Relaxed structures: F-43m YNiSb(110) on F-43m GaAs(110)

3 cells of YNiSb(110) on 4 of GaAs(110), with [1-1-2] along [1-10]; the film is strained by +3.4% and +3.4% in the plane and −2.0% along its normal. The learned potential PET-MAD placed the film on the substrate, for up to three pairs of terminations. DFT then relaxed up to 6 Å on each side of the interface, with the rest of the substrate held and the rest of the film rigid, and the same atoms of each slab alone.

The strained slab of F-43m YNiSb(110) alone (30 Ni, 30 Sb and 30 Y atoms), relaxed in r2SCAN+rVV10:
90
Lattice="7.9899 0 0 0 11.2994 0 0 0 33.6" pbc="T T F"
Sb 1.93 0.299 6.935
Sb 7.256 4.065 6.935
Sb 4.593 7.832 6.935
Y 4.531 2.139 7.017
Y 1.867 5.905 7.017
Y 7.194 9.671 7.017
Ni 1.865 3.079 7.203
Ni 7.192 6.846 7.203
Ni 4.529 10.612 7.203
Sb 5.883 0.27 9.142
Sb 3.22 4.036 9.142
Sb 0.557 7.803 9.142
Y 0.51 2.118 9.154
Ni 5.826 3.048 9.153
Y 5.837 5.885 9.154
Ni 3.162 6.814 9.153
Y 3.174 9.652 9.154
Ni 0.499 10.581 9.153
Sb 1.867 0.254 11.339
Y 4.51 2.121 11.335
Ni 1.905 3.102 11.346
Sb 7.194 4.02 11.339
Y 1.847 5.888 11.335
Ni 7.231 6.868 11.346
Sb 4.53 7.787 11.339
Y 7.174 9.654 11.335
Ni 4.568 10.634 11.346
Sb 5.874 0.26 13.512
Y 0.527 2.131 13.513
Ni 5.887 3.095 13.513
Sb 3.211 4.027 13.512
Y 5.854 5.897 13.513
Ni 3.224 6.861 13.513
Sb 0.548 7.793 13.512
Y 3.191 9.664 13.513
Ni 0.561 10.627 13.513
Sb 1.88 0.26 15.699
Y 4.522 2.131 15.7
Ni 1.892 3.095 15.7
Sb 7.206 4.027 15.699
Y 1.859 5.897 15.7
Ni 7.219 6.861 15.7
Sb 4.543 7.793 15.699
Y 7.186 9.664 15.7
Ni 4.556 10.627 15.7
Sb 5.874 0.26 17.886
Y 0.527 2.131 17.887
Ni 5.887 3.095 17.887
Sb 3.211 4.027 17.886
Y 5.854 5.897 17.887
Ni 3.224 6.861 17.887
Sb 0.548 7.793 17.886
Y 3.191 9.664 17.887
Ni 0.561 10.627 17.887
Sb 1.88 0.26 20.073
Y 4.522 2.131 20.074
Ni 1.892 3.095 20.074
Sb 7.206 4.027 20.073
Y 1.859 5.897 20.074
Ni 7.219 6.861 20.074
Sb 4.543 7.793 20.073
Y 7.186 9.664 20.074
Ni 4.556 10.627 20.074
Sb 5.874 0.26 22.26
Y 0.527 2.131 22.261
Ni 5.887 3.095 22.261
Sb 3.211 4.027 22.26
Y 5.854 5.897 22.261
Ni 3.224 6.861 22.261
Sb 0.548 7.793 22.26
Y 3.191 9.664 22.261
Ni 0.561 10.627 22.261
Y 4.511 2.123 24.446
Y 1.848 5.889 24.446
Y 7.174 9.656 24.446
Sb 1.885 0.267 24.464
Ni 1.87 3.081 24.457
Sb 7.211 4.033 24.464
Ni 7.197 6.847 24.457
Sb 4.548 7.799 24.464
Ni 4.533 10.614 24.457
Ni 5.827 3.061 26.443
Ni 3.164 6.828 26.443
Ni 0.5 10.594 26.443
Y 0.54 2.143 26.617
Y 5.867 5.909 26.617
Y 3.203 9.676 26.617
Sb 5.928 0.303 26.69
Sb 3.265 4.069 26.69
Sb 0.602 7.836 26.69
